Relaxed structures: Fm-3m Pb(111) on I41/amd YVO4(100)

4 cells of Pb(111) on 1 of YVO4(100), with [1-21] along [001]; the film is strained by +3.4% and +1.2% in the plane and −2.5% along its normal. The learned potential PET-MAD placed the film on the substrate, for up to three pairs of terminations. DFT then relaxed up to 6 Å on each side of the interface, with the rest of the substrate held and the rest of the film rigid, and the same atoms of each slab alone.

The interface (O48Pb20V12Y12), relaxed in r2SCAN+rVV10:
92
Lattice="6.2837 0 0 0 7.1039 0 0 0 48" pbc="T T F"
O 5.881 0.001 7.185
O 5.119 3.547 7.184
O 3.581 1.297 8.319
O 1.136 2.249 8.318
O 1.136 4.851 8.313
O 3.584 5.801 8.316
V 6.276 3.55 8.37
V 4.726 7.101 8.373
Y 3.182 3.549 8.509
Y 1.534 7.101 8.509
O 5.217 3.552 9.748
O 5.785 7.098 9.749
O 2.678 3.553 10.686
O 2.038 7.1 10.687
V 3.14 0 11.998
O 4.229 1.308 12.001
O 0.488 2.243 12.001
V 1.575 3.552 11.997
Y 4.727 3.552 11.972
O 0.484 4.859 12.002
O 4.228 5.795 12.006
Y 6.272 7.103 11.974
O 2.048 0 13.302
O 2.665 3.552 13.302
O 5.807 0 14.228
O 5.189 3.552 14.228
Y 1.571 0 15.541
V 4.713 0 15.541
O 3.619 1.313 15.541
O 1.094 2.239 15.541
V 0 3.552 15.541
Y 3.142 3.552 15.541
O 1.094 4.865 15.541
O 3.619 5.79 15.541
O 5.807 0 16.855
O 5.189 3.552 16.855
O 2.048 0 17.779
O 2.665 3.552 17.779
Y 0 0 19.093
V 3.142 0 19.093
O 4.236 1.313 19.093
O 0.477 2.239 19.093
V 1.571 3.552 19.093
Y 4.713 3.552 19.093
O 0.477 4.865 19.093
O 4.236 5.79 19.093
O 2.048 0 20.406
O 2.665 3.552 20.406
O 5.807 0 21.331
O 5.189 3.552 21.331
Y 1.578 0.001 22.635
V 4.714 0.001 22.637
O 3.625 1.312 22.638
O 1.086 2.242 22.641
Y 3.134 3.553 22.636
V 6.281 3.553 22.639
O 1.086 4.864 22.639
O 3.625 5.794 22.639
O 5.813 0.001 23.956
O 5.182 3.554 23.958
O 2.063 0.004 24.877
O 2.651 3.557 24.876
Y 0.017 0.005 26.131
Y 4.686 3.557 26.134
V 3.134 0.005 26.221
V 1.573 3.557 26.217
O 4.256 1.314 26.276
O 0.451 2.246 26.275
O 0.451 4.867 26.276
O 4.256 5.799 26.279
O 1.998 0.006 27.471
O 2.697 3.556 27.472
Pb 2.118 1.752 29.745
Pb 2.118 5.375 29.745
Pb 5.425 0.013 29.791
Pb 5.532 3.564 29.779
Pb 1.318 0.011 32.548
Pb 4.412 1.802 32.472
Pb 1.325 3.563 32.548
Pb 4.412 5.328 32.472
Pb 3.419 0.014 35.365
Pb 0.277 1.79 35.365
Pb 3.419 3.566 35.365
Pb 0.277 5.342 35.365
Pb 5.482 0.014 38.228
Pb 2.34 1.79 38.228
Pb 5.482 3.566 38.228
Pb 2.34 5.342 38.228
Pb 1.275 0.02 40.906
Pb 4.417 1.796 40.906
Pb 1.275 3.572 40.906
Pb 4.417 5.348 40.906

The strained slab of Fm-3m Pb(111) alone (Pb20), relaxed in r2SCAN+rVV10:
20
Lattice="6.2837 0 0 0 7.1039 0 0 0 25.6" pbc="T T F"
Pb 5.367 0.013 7.225
Pb 2.101 1.791 7.237
Pb 5.369 3.564 7.226
Pb 2.101 5.346 7.237
Pb 4.343 1.791 9.924
Pb 4.343 5.343 9.923
Pb 1.215 0.016 9.956
Pb 1.217 3.568 9.955
Pb 3.283 0.015 12.786
Pb 0.142 1.791 12.786
Pb 3.283 3.567 12.786
Pb 0.142 5.343 12.786
Pb 5.346 0.015 15.648
Pb 2.204 1.791 15.648
Pb 5.346 3.567 15.648
Pb 2.204 5.343 15.648
Pb 1.14 0.022 18.326
Pb 4.282 1.797 18.326
Pb 1.14 3.574 18.326
Pb 4.282 5.349 18.326
